Relaxed structures from a DFT study of one Ir atom on free-standing graphene with a divacancy whose 4 rim atoms each carry one H

They can include metastable forms and reference structures, such as a clean host or a free molecule. Learned potentials proposed many of the starting structures, and made any amorphous part.

A slab (C70H4Ir, net moment 3 μB), relaxed in r2SCAN+rVV10:
75
Lattice="14.7285 0 0 -7.3642 12.7552 0 0 0 14" pbc="T T F"
H 0.683 0.961 5.402
H 8.02 11.538 5.6
H 13.305 0.023 5.67
Ir 0.092 0.126 6.604
C 7.928 10.854 6.595
C 6.697 10.148 6.734
C 5.444 12.29 6.655
C 5.453 10.865 6.757
C -5.546 10.255 6.942
C 6.73 8.784 7.043
C 11.672 0.3 7.056
C 7.979 8.11 7.137
C 9.198 8.839 7.112
C 4.263 10.206 7.086
C -4.332 11.006 7.134
C 11.711 1.736 7.236
C 3.054 10.944 7.217
C 3.077 12.364 7.227
C 1.872 0.481 7.338
C 10.472 2.448 7.314
C 9.223 5.998 7.338
C 7.992 6.703 7.303
C 10.441 6.717 7.321
C -4.299 8.137 7.252
C 5.512 8.099 7.255
C 4.283 8.806 7.271
C -3.082 8.858 7.29
C -3.101 10.287 7.269
C -4.319 12.44 7.322
C 9.221 0.327 7.361
C 9.236 1.746 7.365
C 12.92 2.452 7.426
C 10.463 3.868 7.363
C 9.231 4.58 7.388
C 11.682 4.584 7.391
C -3.058 6.007 7.389
C 6.77 6 7.427
C -1.842 6.725 7.448
C 5.536 6.706 7.444
C -1.853 8.145 7.397
C -0.625 8.85 7.438
C 1.834 8.837 7.442
C -0.63 10.266 7.416
C 1.83 10.251 7.361
C -1.862 10.982 7.384
C 0.605 10.966 7.409
C 0.622 12.384 7.421
C 6.761 0.342 7.487
C 4.295 0.357 7.52
C 6.781 1.757 7.533
C 8.011 2.458 7.46
C -1.818 3.869 7.48
C 8.008 3.876 7.457
C 6.781 4.589 7.523
C 0.606 8.138 7.503
C 3.064 8.125 7.453
C -1.844 12.399 7.463
C 5.56 2.472 7.643
C -0.601 4.603 7.633
C -0.612 6.013 7.573
C 4.316 6.017 7.606
C 0.617 6.726 7.598
C 3.083 6.724 7.598
C -0.54 1.753 7.703
C 4.332 1.774 7.684
C 5.558 3.89 7.65
C 4.336 4.612 7.718
C 1.856 6.029 7.678
C 1.912 1.835 7.75
C 0.684 2.538 7.813
C 3.133 2.513 7.821
C 0.649 3.923 7.776
C 3.113 3.923 7.824
C 1.878 4.627 7.783
H 14.05 1.11 8.597

A slab (C70H4Ir, net moment 2 μB), relaxed in r2SCAN+rVV10:
75
Lattice="14.7285 0 0 -7.3642 12.7552 0 0 0 14" pbc="T T F"
H -0.371 1.157 5.321
Ir 0.026 0.223 6.523
C 5.508 6.687 6.721
C 5.493 8.095 6.684
C 4.266 8.807 6.711
C 6.721 8.792 6.74
C 4.257 10.218 6.735
C 5.48 10.906 6.727
C 5.551 12.317 6.684
C 6.752 4.577 6.824
C 4.281 5.991 6.784
C 6.745 5.989 6.765
C 3.052 6.703 6.808
C 7.973 6.703 6.805
C 3.041 8.113 6.765
C 7.964 8.114 6.825
C 1.819 8.834 6.827
C 6.69 10.18 6.827
C 1.82 10.252 6.833
C 3.051 10.953 6.793
C 9.222 0.327 6.918
C 11.714 0.312 6.887
C 6.757 1.747 6.949
C 9.223 1.742 6.919
C 7.989 2.452 6.903
C 5.522 3.873 6.885
C 7.983 3.868 6.868
C 4.293 4.584 6.882
C 9.209 4.579 6.893
C 1.827 6.01 6.931
C 9.202 5.995 6.874
C 10.42 6.719 6.934
C 0.592 8.132 6.91
C 0.597 10.964 6.916
C 0.616 12.379 6.934
C 3.094 12.37 6.872
C 6.75 0.334 6.979
C 10.459 2.449 6.968
C 5.525 2.459 6.983
C 3.07 3.895 7.037
C 10.442 3.869 6.968
C 11.657 4.589 7.02
C -3.081 6.01 6.986
C -1.86 6.725 7.007
C 0.599 6.72 6.964
C -4.318 8.141 6.974
C -1.865 8.14 6.996
C -0.635 8.846 6.967
C -3.096 8.853 7.032
C 9.178 8.857 6.955
C -0.635 10.259 6.979
C 11.698 1.743 7.051
C 4.301 1.766 7.138
C 1.842 4.606 7.069
C -0.628 6.011 7.051
C -5.571 10.269 7.144
C -3.104 10.271 7.127
C 7.863 10.923 7.147
C -1.864 10.971 7.07
C -1.85 12.385 7.063
C 4.287 0.343 7.188
C 3.086 2.497 7.211
C -1.845 3.882 7.169
C -0.62 4.611 7.187
C 12.887 2.477 7.285
C 0.622 3.917 7.271
C -4.334 10.982 7.273
C -4.292 12.404 7.408
C 1.884 1.838 7.554
C 0.649 2.552 7.576
C -0.602 1.798 7.713
C 1.908 0.423 7.787
H 7.635 11.546 8.036
H 1.387 0.087 8.679
H 13.983 1.289 8.676

A slab (C70H4Ir, net moment 2 μB), relaxed in r2SCAN+rVV10:
75
Lattice="14.7285 0 0 -7.3642 12.7552 0 0 0 14" pbc="T T F"
H -0.39 0.969 5.587
H 7.881 11.233 6.14
H 1.58 0.452 6.242
H 5.728 12.458 6.173
Ir -0.006 0.087 6.857
C 7.884 10.866 7.286
C 5.443 12.264 7.321
C 1.896 0.524 7.46
C 11.653 0.318 7.639
C -0.503 1.872 7.552
C 6.674 10.163 7.608
C -5.56 10.264 7.588
C 5.448 10.865 7.62
C 11.698 1.749 7.705
C 12.949 2.481 7.715
C -4.337 11.013 7.664
C -4.31 12.454 7.688
C 9.186 8.863 7.844
C 1.908 1.895 7.86
C 10.471 2.46 7.9
C 0.671 2.59 7.865
C 6.719 8.807 7.943
C -3.106 10.302 7.873
C 3.07 12.389 7.89
C 4.28 0.377 7.971
C 9.211 0.351 8.007
C 9.23 1.764 8.001
C -1.814 3.895 7.951
C 10.457 3.885 7.987
C 11.678 4.602 7.999
C 10.43 6.736 8.032
C 7.967 8.129 7.964
C -4.309 8.159 7.955
C -3.092 8.88 7.958
C 4.254 10.224 7.958
C -1.871 11.001 7.993
C 3.045 10.967 7.998
C -1.857 12.416 8.032
C 6.745 0.361 8.103
C 4.314 1.792 8.132
C 8.001 2.476 8.121
C 0.635 3.958 8.137
C -0.609 4.634 8.106
C 9.226 4.595 8.086
C -3.065 6.026 8.053
C 9.215 6.015 8.08
C 7.983 6.724 8.114
C -1.852 6.752 8.114
C -1.862 8.171 8.084
C -0.637 8.875 8.146
C -0.64 10.29 8.097
C 1.821 10.277 8.142
C 0.592 10.99 8.115
C 0.61 12.404 8.083
C 6.767 1.775 8.158
C 3.101 2.533 8.159
C 5.54 2.486 8.23
C 7.998 3.891 8.16
C -0.623 6.046 8.195
C 5.505 8.124 8.179
C 4.274 8.831 8.184
C 3.086 3.937 8.344
C 5.541 3.902 8.326
C 1.856 4.645 8.327
C 6.767 4.602 8.27
C 6.76 6.018 8.251
C 5.527 6.724 8.315
C 0.601 6.752 8.301
C 0.593 8.165 8.259
C 3.051 8.151 8.319
C 1.823 8.865 8.258
C 4.313 4.62 8.401
C 1.837 6.05 8.384
C 4.3 6.032 8.413
C 3.065 6.742 8.41

A slab (C70H4Ir, net moment 2 μB), relaxed in r2SCAN+rVV10:
75
Lattice="14.7285 0 0 -7.3642 12.7552 0 0 0 14" pbc="T T F"
H 6.188 12.536 5.648
H 7.747 11.616 5.653
H 1.612 0.297 6.14
H -0.548 1.549 6.141
Ir 7.299 12.644 6.805
C 1.895 0.474 7.283
C -0.538 1.879 7.284
C 1.895 1.874 7.591
C 12.913 2.494 7.59
C 0.674 2.579 7.591
C 7.856 10.894 7.595
C 5.505 12.25 7.595
C -4.299 12.431 7.59
C 11.697 0.295 7.722
C 11.7 1.743 7.674
C -5.594 10.279 7.719
C -4.342 11.005 7.671
C 4.286 0.362 7.827
C -1.831 3.894 7.824
C 4.309 1.785 7.933
C 3.097 2.522 7.909
C 10.468 2.452 7.859
C 0.634 3.945 7.908
C 10.45 3.875 7.939
C -0.61 4.626 7.929
C 11.665 4.598 7.936
C -3.112 10.293 7.857
C -1.871 10.989 7.94
C -1.852 12.402 7.941
C 6.75 0.349 8.016
C 9.221 0.336 7.993
C 6.764 1.763 8.049
C 9.23 1.752 7.96
C 7.998 2.463 8.047
C -3.074 6.021 8.008
C -1.857 6.741 8.042
C 10.423 6.731 8.037
C -4.321 8.155 7.985
C -1.868 8.159 8.041
C -3.1 8.87 7.953
C 9.172 8.863 7.96
C 6.695 10.177 7.952
C 5.464 10.888 7.953
C 0.616 12.393 8.045
C 3.089 12.376 7.966
C 5.535 2.475 8.072
C 3.08 3.917 8.124
C 7.994 3.88 8.105
C 1.85 4.627 8.123
C 9.22 4.584 8.057
C -0.625 6.032 8.067
C 9.209 6.003 8.096
C 7.97 8.123 8.123
C -0.639 8.864 8.102
C -0.641 10.278 8.059
C 0.593 10.978 8.101
C 3.049 10.965 8.128
C 5.533 3.887 8.194
C 6.763 4.589 8.211
C 0.598 6.736 8.191
C 7.981 6.71 8.184
C 0.592 8.153 8.209
C 6.728 8.805 8.181
C 4.26 10.23 8.184
C 1.819 10.268 8.189
C 4.304 4.6 8.253
C 1.831 6.029 8.251
C 6.755 6.001 8.271
C 5.502 8.111 8.329
C 4.272 8.821 8.33
C 1.818 8.852 8.273
C 4.291 6.01 8.351
C 3.058 6.723 8.351
C 5.52 6.704 8.351
C 3.045 8.133 8.352

A slab (C70H4Ir, net moment 3 μB), relaxed in r2SCAN+rVV10:
75
Lattice="14.7285 0 0 -7.3642 12.7552 0 0 0 14" pbc="T T F"
Ir 0.788 1.364 5.939
H 13.674 0.065 6.226
H -6.782 11.875 6.228
C 7.947 10.843 6.563
C 5.416 12.304 6.563
C 6.722 10.194 6.675
C 5.465 10.92 6.675
C 11.647 0.305 6.86
C 6.728 8.807 6.934
C -5.561 10.24 6.86
C 4.262 10.231 6.934
C 11.69 1.744 7.042
C 7.964 8.115 7.017
C 9.188 8.826 7.005
C -4.336 10.996 7.041
C 3.044 10.956 7.017
C 3.048 12.371 7.004
C 9.192 0.332 7.109
C 9.209 1.749 7.12
C 10.451 2.452 7.102
C 7.973 6.701 7.136
C -4.309 8.127 7.11
C 5.503 8.114 7.084
C 4.274 8.824 7.084
C -3.091 8.851 7.121
C -3.104 10.278 7.102
C 1.815 10.257 7.136
C 6.736 0.343 7.218
C 7.983 2.457 7.203
C 12.901 2.456 7.239
C 7.982 3.877 7.222
C 10.443 3.869 7.168
C 9.208 4.58 7.186
C 11.666 4.582 7.219
C -3.072 6.006 7.22
C 6.749 6 7.22
C 9.202 5.997 7.166
C 5.516 6.713 7.233
C 10.428 6.712 7.164
C -1.865 8.143 7.204
C 3.054 8.135 7.233
C 1.82 8.846 7.221
C -0.635 8.853 7.223
C -0.639 10.265 7.186
C -1.873 10.98 7.168
C 0.591 10.968 7.166
C -4.325 12.401 7.238
C -1.866 12.395 7.217
C 0.597 12.388 7.162
C 4.269 0.346 7.305
C 6.751 1.756 7.261
C -1.836 3.871 7.307
C 6.755 4.588 7.283
C -1.856 6.726 7.263
C 0.595 8.145 7.284
C 5.525 2.469 7.378
C 5.527 3.889 7.39
C -0.626 6.021 7.38
C 4.295 6.021 7.369
C 0.603 6.732 7.392
C 3.065 6.731 7.369
C 1.802 0.396 7.492
C -0.559 1.76 7.493
C 4.299 1.773 7.458
C -0.615 4.611 7.46
C 4.307 4.61 7.467
C 1.837 6.036 7.468
C 3.106 2.512 7.631
C 0.621 3.947 7.633
C 3.086 3.918 7.601
C 1.849 4.633 7.602
C 1.878 1.818 7.741
C 0.634 2.536 7.742
H 14.038 0.839 8.06
H -6.293 12.578 8.061

A slab (C70H4Ir, net moment 3 μB), relaxed in r2SCAN+rVV10:
75
Lattice="14.7285 0 0 -7.3642 12.7552 0 0 0 14" pbc="T T F"
H -6.679 12.078 5.416
H 5.927 12.588 5.85
Ir 0.118 0.059 6.69
C 5.475 12.291 6.95
C 5.465 10.897 7.25
C 11.683 0.328 7.275
C 1.899 0.499 7.384
C 11.704 1.76 7.39
C -4.297 8.175 7.43
C 6.727 8.826 7.445
C 9.2 8.888 7.407
C 4.252 10.234 7.44
C 6.68 10.212 7.379
C -5.537 10.303 7.412
C -4.324 11.024 7.443
C 9.228 0.36 7.549
C 9.239 1.776 7.529
C 10.474 2.476 7.465
C 12.929 2.491 7.514
C -1.815 3.912 7.525
C 10.463 3.902 7.485
C 9.234 4.614 7.522
C 11.68 4.621 7.479
C -3.058 6.041 7.486
C 9.225 6.032 7.493
C 7.992 6.743 7.514
C -1.839 6.759 7.539
C 10.441 6.751 7.458
C 5.505 8.129 7.521
C 7.978 8.15 7.462
C -1.847 8.176 7.532
C -3.078 8.89 7.472
C -3.087 10.31 7.49
C 3.049 10.973 7.476
C 3.085 12.395 7.454
C -4.303 12.466 7.509
C 8.012 2.491 7.604
C 8.008 3.907 7.593
C -0.599 4.639 7.636
C 6.767 6.032 7.596
C -0.611 6.053 7.621
C 5.532 6.729 7.614
C 0.604 8.169 7.632
C 3.054 8.151 7.642
C 4.276 8.835 7.554
C -0.624 8.88 7.581
C 1.83 8.867 7.622
C -0.626 10.298 7.584
C 1.827 10.282 7.568
C -1.853 11.011 7.568
C 0.605 10.999 7.592
C 7.891 10.995 7.564
C -1.835 12.427 7.639
C 0.626 12.414 7.603
C 4.304 0.39 7.666
C 6.765 0.372 7.65
C -0.538 1.849 7.706
C 6.782 1.79 7.672
C 1.914 1.862 7.718
C 5.562 2.504 7.741
C 5.556 3.919 7.741
C 0.645 3.963 7.728
C 6.78 4.619 7.651
C 4.308 6.04 7.715
C 1.85 6.056 7.728
C 3.075 6.747 7.71
C 0.614 6.758 7.669
C 4.333 1.807 7.758
C 3.127 2.542 7.822
C 0.674 2.572 7.755
C 3.105 3.95 7.829
C 4.328 4.636 7.782
C 1.873 4.656 7.771
H 14.165 0.939 8.365
H 7.878 11.427 8.584
